Relaxed surfaces of CsKSe2 (Pmc21)

Miller indices refer to the conventional cell with roughly a = 4.5 Å, b = 5.7 Å, c = 10.4 Å. A slab's termination, or an adsorbate's site, needn't be the most stable one. Unless it was free, the lattice is the bulk crystal's, which may come from another functional.

A (001) slab (4 Cs, 4 K and 8 Se atoms), relaxed in r2SCAN+rVV10 with the first 8 atoms held:
16
Lattice="4.5449 0 0 0 5.8491 0 0 0 34.4689" pbc="T T F"
Cs 2.272 3.268 13.285
Se 0 0.461 13.703
Se 0 1.919 15.642
K 2.272 5.49 16.089
Cs 2.272 2.581 18.38
Se 0 5.388 18.798
Se 0 3.93 20.737
K 2.272 0.359 21.184
Cs 2.272 2.702 8.063
Se 0 5.405 8.66
Se 0 3.858 10.51
K 2.272 0.351 10.98
Cs 2.272 3.279 23.497
Se 0 0.507 23.889
Se 0 1.929 25.866
K 2.272 5.589 26.177

A (013) slab (8 Cs, 8 K and 16 Se atoms), relaxed in r2SCAN+rVV10 with the first 14 atoms held:
32
Lattice="4.5449 0 0 0 20.2916 0 0 0 31.3035" pbc="T T F"
K 2.272 11.598 13.544
Se 0 2.856 13.843
Cs 2.272 7.931 14.065
Se 0 13.792 14.302
Se 0 18.563 14.83
K 2.272 4.601 15.373
Se 0 10.149 15.836
Cs 2.272 0.909 15.878
K 2.272 16.656 16.482
Se 0 7.914 16.78
Cs 2.272 12.989 17.002
Se 0 18.85 17.239
Se 0 3.329 17.767
K 2.272 9.66 18.311
Cs 2.272 18.789 8.322
Se 0 0.323 10.145
Se 0 18.297 10.796
Cs 2.272 3.136 11.151
Se 0 13.183 11.978
Cs 2.272 15.868 12.532
K 2.272 19.82 12.59
Se 0 5.126 13.027
Cs 2.272 5.919 18.747
Se 0 15.231 18.668
K 2.272 1.502 19.324
Se 0 13.077 19.854
Se 0 3.573 20.191
Se 0 8.332 20.55
K 2.272 15.142 20.744
Cs 2.272 10.803 21.889
K 2.272 6.372 22.153
Se 0 8.411 22.975

A (102) slab (8 Cs, 8 K and 16 Se atoms), relaxed in r2SCAN+rVV10 with the first 16 atoms held:
32
Lattice="5.8491 0 0 0 13.6552 0 0 0 28.0802" pbc="T T F"
K 5.49 3.341 11.582
K 0.359 10.169 11.582
Se 0.461 0.048 11.689
Se 5.388 6.875 11.689
Se 1.919 1.495 12.98
Se 3.93 8.322 12.98
Cs 2.581 5.051 13.107
Cs 3.268 11.879 13.107
K 5.49 0.316 14.973
K 0.359 7.143 14.973
Se 5.388 3.85 15.081
Se 0.461 10.678 15.081
Se 3.93 5.297 16.371
Se 1.919 12.124 16.371
Cs 2.581 2.026 16.499
Cs 3.268 8.853 16.499
Se 0.595 2.997 8.378
K 4.988 5.785 8.432
Se 5.254 9.824 8.378
K 0.861 12.613 8.432
Se 1.969 4.601 9.538
Se 3.88 11.428 9.538
Cs 3.379 1.328 9.697
Cs 2.47 8.156 9.697
K 0.434 4.079 18.235
K 5.415 10.906 18.235
Se 5.27 0.761 18.44
Se 0.579 7.588 18.44
Se 4.045 2.367 19.782
Se 1.804 9.195 19.782
Cs 3.552 6.22 20.047
Cs 2.298 13.047 20.047

A (012) slab (6 Cs, 6 K and 12 Se atoms), relaxed in r2SCAN+rVV10 with the first 11 atoms held:
24
Lattice="4.5449 0 0 0 15.5141 0 0 0 29.2479" pbc="T T F"
K 2.272 4.278 12.215
Cs 2.272 8.855 12.483
K 2.272 12.576 12.686
Se 0 6.29 13.374
Se 0 2.422 14.191
Se 0 0.049 14.695
Se 0 10.874 14.796
Cs 2.272 4.99 15.874
K 2.272 8.689 16.057
Cs 2.272 13.265 16.325
K 2.272 1.473 16.528
Cs 2.272 12.044 8.39
Se 0 13.661 10.446
Se 0 11.277 10.789
Se 0 6.303 10.991
Cs 2.272 0.601 12.058
Se 0 10.67 17.215
Se 0 6.892 17.935
Se 0 15.288 18.534
Se 0 4.555 18.698
K 2.272 13.068 19.73
K 2.272 6.417 19.957
Cs 2.272 1.956 20.284
Se 0 14.911 20.929
